Relaxed structures: I4/mmm Ba3In2O6(001) on P-4m2 HgCdTe2(001) [zincblende (100)]

5 cells of Ba3In2O6(001) on 4 of HgCdTe2(001), with [120] along [010]; the film is strained by −1.7% and −1.7% in the plane and +1.4% along its normal. The learned potential PET-MAD placed the film on the substrate, for up to three pairs of terminations. DFT then relaxed up to 6 Å on each side of the interface, with the rest of the substrate held and the rest of the film rigid, and the same atoms of each slab alone.

The interface (45 Ba, 16 Cd, 16 Hg, 30 In, 90 O and 32 Te atoms), relaxed in r2SCAN+rVV10:
229
Lattice="0 9.2178 0 -9.2178 0 0 0 0 71.68" pbc="T T F"
Hg 0.001 0.001 7.461
Hg -4.608 4.61 7.461
Te -4.607 1.976 7.568
Te -0.002 2.632 7.579
Te -9.216 6.585 7.568
Te -4.611 7.241 7.579
Cd -6.909 2.296 9.27
Cd -2.306 2.296 9.272
Cd -6.915 6.905 9.272
Cd -2.3 6.905 9.27
Te -6.902 4.601 10.904
Te -2.317 4.601 10.903
Te -6.925 9.21 10.903
Te -2.294 9.21 10.904
Hg -4.609 0 12.551
Hg 0 0 12.551
Hg -4.609 4.609 12.551
Hg 0 4.609 12.551
Te -4.609 2.304 14.197
Te 0 2.304 14.197
Te -4.609 6.913 14.197
Te 0 6.913 14.197
Cd -6.913 2.304 15.829
Cd -2.304 2.304 15.829
Cd -6.913 6.913 15.829
Cd -2.304 6.913 15.829
Te -6.913 0 17.461
Te -2.304 0 17.461
Te -6.913 4.609 17.461
Te -2.304 4.609 17.461
Hg -4.609 0 19.106
Hg 0 0 19.106
Hg -4.609 4.609 19.106
Hg 0 4.609 19.106
Te -4.609 2.304 20.752
Te 0 2.304 20.752
Te -4.609 6.913 20.752
Te 0 6.913 20.752
Cd -6.913 2.304 22.384
Cd -2.304 2.304 22.384
Cd -6.913 6.913 22.384
Cd -2.304 6.913 22.384
Te -6.913 0 24.016
Te -2.304 0 24.016
Te -6.913 4.609 24.016
Te -2.304 4.609 24.016
Hg -4.609 0 25.662
Hg 0 0 25.662
Hg -4.609 4.609 25.662
Hg 0 4.609 25.662
Te -9.167 2.32 27.305
Te -4.648 2.287 27.304
Te -9.194 6.899 27.287
Te -4.636 6.927 27.289
Cd -2.299 2.297 28.859
Cd -2.306 6.91 28.873
Cd -6.906 2.303 29.036
Cd -6.916 6.91 28.961
Te -2.971 4.604 30.474
Te -1.627 9.213 30.478
Te -6.947 4.638 30.682
Te -6.871 9.18 30.681
Hg -0.391 4.697 31.247
Hg -4.208 9.089 31.246
O -0.983 4.696 33.555
O -3.602 9.023 33.554
O -8.845 1.238 33.795
Ba -2.284 2.252 33.779
O -4.969 3.268 33.791
Ba -4.339 5.912 33.837
O -6.9 6.86 33.836
Ba -0.241 7.811 33.839
Ba -6.099 0.497 34.144
Ba -7.7 4.005 34.136
O -2.288 6.862 35.355
In -1.338 5.007 35.617
In -3.243 8.716 35.617
In -8.822 1.312 35.848
In -4.978 3.192 35.844
In -6.899 6.859 35.89
O -4.123 1.334 36.246
O -6.901 2.251 36.164
O -0.462 3.17 36.247
O -1.424 0.307 36.261
O -3.16 4.197 36.255
O -5.986 5.004 36.298
O -8.793 5.952 36.272
O -5.006 7.769 36.273
O -7.814 8.715 36.294
Ba -5.957 0.424 38.043
Ba -2.292 2.252 38.017
Ba -7.844 4.078 38.043
Ba -4.132 5.941 38.041
Ba -0.451 7.778 38.041
O -1.371 0.407 39.857
O -4.135 1.33 39.855
O -6.901 2.251 39.857
O -0.448 3.173 39.855
O -3.214 4.094 39.857
O -5.978 5.017 39.855
O -8.745 5.938 39.857
O -2.291 6.86 39.855
O -5.058 7.781 39.857
O -7.822 8.704 39.855
In -8.745 1.329 40.276
In -5.058 3.172 40.276
In -1.371 5.016 40.276
In -6.901 6.86 40.276
In -3.214 8.703 40.276
Ba -5.979 0.408 42.039
Ba -2.292 2.251 42.039
Ba -7.822 4.095 42.039
Ba -4.135 5.938 42.039
Ba -0.448 7.782 42.039
O -8.746 1.329 42.371
O -5.059 3.172 42.371
O -1.372 5.016 42.371
O -6.903 6.859 42.371
O -3.216 8.703 42.371
O -5.98 0.405 44.613
O -2.292 2.249 44.613
O -7.823 4.093 44.613
O -4.136 5.936 44.613
O -0.449 7.78 44.613
Ba -8.743 1.329 44.945
Ba -5.056 3.173 44.945
Ba -1.369 5.016 44.945
Ba -6.9 6.86 44.945
Ba -3.213 8.703 44.945
In -5.979 0.407 46.708
In -2.292 2.25 46.708
In -7.823 4.094 46.708
In -4.136 5.937 46.708
In -0.449 7.781 46.708
O -1.37 0.407 47.127
O -4.136 1.33 47.127
O -6.9 2.25 47.127
O -0.449 3.174 47.127
O -3.213 4.094 47.127
O -5.98 5.017 47.127
O -8.744 5.938 47.127
O -2.293 6.861 47.127
O -5.057 7.781 47.127
O -7.823 8.704 47.127
Ba -8.745 1.33 48.953
Ba -5.058 3.173 48.953
Ba -1.371 5.017 48.953
Ba -6.901 6.86 48.953
Ba -3.214 8.704 48.953
O -1.369 0.408 50.778
O -4.136 1.329 50.78
O -6.9 2.252 50.778
O -0.449 3.172 50.78
O -3.213 4.095 50.778
O -5.979 5.016 50.78
O -8.744 5.939 50.778
O -2.292 6.86 50.78
O -5.057 7.782 50.778
O -7.823 8.703 50.78
In -5.979 0.407 51.199
In -2.292 2.251 51.199
In -7.823 4.094 51.199
In -4.136 5.938 51.199
In -0.449 7.781 51.199
Ba -8.744 1.329 52.962
Ba -5.057 3.173 52.962
Ba -1.37 5.017 52.962
Ba -6.901 6.86 52.962
Ba -3.213 8.704 52.962
O -5.981 0.407 53.294
O -2.294 2.25 53.294
O -7.824 4.094 53.294
O -4.137 5.937 53.294
O -0.45 7.781 53.294
O -8.745 1.327 55.536
O -5.058 3.171 55.536
O -1.371 5.014 55.536
O -6.901 6.858 55.536
O -3.214 8.701 55.536
Ba -5.978 0.407 55.868
Ba -2.291 2.251 55.868
Ba -7.822 4.095 55.868
Ba -4.135 5.938 55.868
Ba -0.447 7.782 55.868
In -8.745 1.329 57.631
In -5.058 3.172 57.631
In -1.371 5.016 57.631
In -6.901 6.859 57.631
In -3.214 8.703 57.631
O -1.371 0.408 58.05
O -4.135 1.329 58.05
O -6.902 2.252 58.05
O -0.448 3.172 58.05
O -3.215 4.095 58.05
O -5.979 5.016 58.05
O -8.745 5.939 58.05
O -2.291 6.859 58.05
O -5.058 7.782 58.05
O -7.822 8.703 58.05
Ba -5.98 0.407 59.881
Ba -2.293 2.25 59.881
Ba -7.824 4.094 59.881
Ba -4.137 5.937 59.881
Ba -0.45 7.781 59.881
O -1.369 0.407 61.708
O -4.138 1.328 61.71
O -6.9 2.25 61.708
O -0.451 3.172 61.71
O -3.212 4.094 61.708
O -5.981 5.015 61.71
O -8.743 5.938 61.708
O -2.294 6.859 61.71
O -5.056 7.781 61.708
O -7.825 8.703 61.71
In -8.743 1.33 62.132
In -5.056 3.174 62.132
In -1.369 5.017 62.132
In -6.9 6.861 62.132
In -3.212 8.704 62.132
Ba -5.975 0.406 63.893
Ba -2.288 2.249 63.893
Ba -7.819 4.093 63.893
Ba -4.131 5.936 63.893
Ba -0.444 7.78 63.893
O -8.746 1.332 64.202
O -5.059 3.175 64.202
O -1.372 5.019 64.202
O -6.902 6.862 64.202
O -3.215 8.706 64.202

The strained slab of I4/mmm Ba3In2O6(001) alone (45 Ba, 30 In and 90 O atoms), relaxed in r2SCAN+rVV10:
165
Lattice="0 9.2178 0 -9.2178 0 0 0 0 44.8" pbc="T T F"
O -8.741 1.327 7.151
O -5.054 3.171 7.151
O -1.367 5.015 7.151
O -6.898 6.858 7.151
O -3.211 8.702 7.151
Ba -5.973 0.407 7.459
Ba -2.286 2.251 7.459
Ba -7.817 4.094 7.459
Ba -4.13 5.938 7.459
Ba -0.443 7.781 7.459
In -8.74 1.329 9.222
In -5.052 3.173 9.222
In -1.365 5.017 9.222
In -6.896 6.86 9.222
In -3.209 8.704 9.222
O -1.365 0.406 9.644
O -4.132 1.328 9.645
O -6.896 2.249 9.644
O -0.445 3.171 9.645
O -3.209 4.093 9.644
O -5.976 5.015 9.645
O -8.739 5.936 9.644
O -2.289 6.858 9.645
O -5.052 7.78 9.644
O -7.819 8.702 9.645
Ba -5.976 0.407 11.473
Ba -2.289 2.25 11.473
Ba -7.819 4.094 11.473
Ba -4.132 5.937 11.473
Ba -0.445 7.781 11.473
O -1.368 0.406 13.304
O -4.132 1.329 13.302
O -6.898 2.25 13.304
O -0.445 3.172 13.302
O -3.211 4.093 13.304
O -5.975 5.016 13.302
O -8.742 5.937 13.304
O -2.288 6.859 13.302
O -5.055 7.78 13.304
O -7.819 8.703 13.302
In -8.742 1.328 13.722
In -5.055 3.171 13.722
In -1.368 5.015 13.722
In -6.898 6.859 13.722
In -3.211 8.702 13.722
Ba -5.976 0.407 15.486
Ba -2.289 2.25 15.486
Ba -7.819 4.094 15.486
Ba -4.132 5.937 15.486
Ba -0.445 7.781 15.486
O -8.743 1.327 15.818
O -5.056 3.171 15.818
O -1.369 5.015 15.818
O -6.9 6.858 15.818
O -3.212 8.702 15.818
O -5.977 0.404 18.06
O -2.289 2.248 18.06
O -7.82 4.092 18.06
O -4.133 5.935 18.06
O -0.446 7.779 18.06
Ba -8.741 1.328 18.392
Ba -5.053 3.172 18.392
Ba -1.366 5.015 18.392
Ba -6.897 6.859 18.392
Ba -3.21 8.702 18.392
In -5.976 0.406 20.155
In -2.289 2.249 20.155
In -7.82 4.093 20.155
In -4.133 5.936 20.155
In -0.446 7.78 20.155
O -1.367 0.406 20.574
O -4.133 1.329 20.574
O -6.897 2.249 20.574
O -0.446 3.173 20.574
O -3.21 4.093 20.574
O -5.977 5.016 20.574
O -8.741 5.936 20.574
O -2.29 6.86 20.574
O -5.054 7.78 20.574
O -7.82 8.703 20.574
Ba -8.742 1.329 22.399
Ba -5.055 3.172 22.399
Ba -1.367 5.016 22.399
Ba -6.898 6.859 22.399
Ba -3.211 8.703 22.399
O -1.367 0.407 24.225
O -4.133 1.328 24.227
O -6.897 2.251 24.225
O -0.446 3.171 24.227
O -3.21 4.094 24.225
O -5.976 5.015 24.227
O -8.741 5.938 24.225
O -2.289 6.859 24.227
O -5.054 7.781 24.225
O -7.82 8.702 24.227
In -5.976 0.406 24.645
In -2.289 2.25 24.645
In -7.82 4.093 24.645
In -4.133 5.937 24.645
In -0.446 7.78 24.645
Ba -8.741 1.329 26.408
Ba -5.054 3.172 26.408
Ba -1.367 5.016 26.408
Ba -6.898 6.859 26.408
Ba -3.211 8.703 26.408
O -5.978 0.406 26.741
O -2.291 2.249 26.741
O -7.821 4.093 26.741
O -4.134 5.936 26.741
O -0.447 7.78 26.741
O -8.742 1.326 28.983
O -5.055 3.17 28.983
O -1.368 5.013 28.983
O -6.898 6.857 28.983
O -3.211 8.7 28.983
Ba -5.975 0.406 29.315
Ba -2.288 2.25 29.315
Ba -7.819 4.093 29.315
Ba -4.132 5.937 29.315
Ba -0.445 7.781 29.315
In -8.742 1.327 31.078
In -5.055 3.171 31.078
In -1.367 5.015 31.078
In -6.898 6.858 31.078
In -3.211 8.702 31.078
O -1.368 0.407 31.497
O -4.132 1.328 31.497
O -6.899 2.251 31.497
O -0.445 3.171 31.497
O -3.212 4.094 31.497
O -5.976 5.015 31.497
O -8.742 5.938 31.497
O -2.288 6.858 31.497
O -5.055 7.782 31.497
O -7.819 8.702 31.497
Ba -5.977 0.406 33.328
Ba -2.29 2.249 33.328
Ba -7.821 4.093 33.328
Ba -4.134 5.936 33.328
Ba -0.447 7.78 33.328
O -1.366 0.406 35.154
O -4.135 1.327 35.157
O -6.897 2.249 35.154
O -0.448 3.171 35.157
O -3.209 4.093 35.154
O -5.978 5.014 35.157
O -8.74 5.936 35.154
O -2.291 6.858 35.157
O -5.053 7.78 35.154
O -7.822 8.701 35.157
In -8.74 1.329 35.578
In -5.053 3.173 35.578
In -1.366 5.016 35.578
In -6.897 6.86 35.578
In -3.209 8.703 35.578
Ba -5.972 0.405 37.34
Ba -2.285 2.248 37.34
Ba -7.816 4.092 37.34
Ba -4.128 5.935 37.34
Ba -0.441 7.779 37.34
O -8.743 1.331 37.649
O -5.056 3.174 37.649
O -1.369 5.018 37.649
O -6.899 6.861 37.649
O -3.212 8.705 37.649
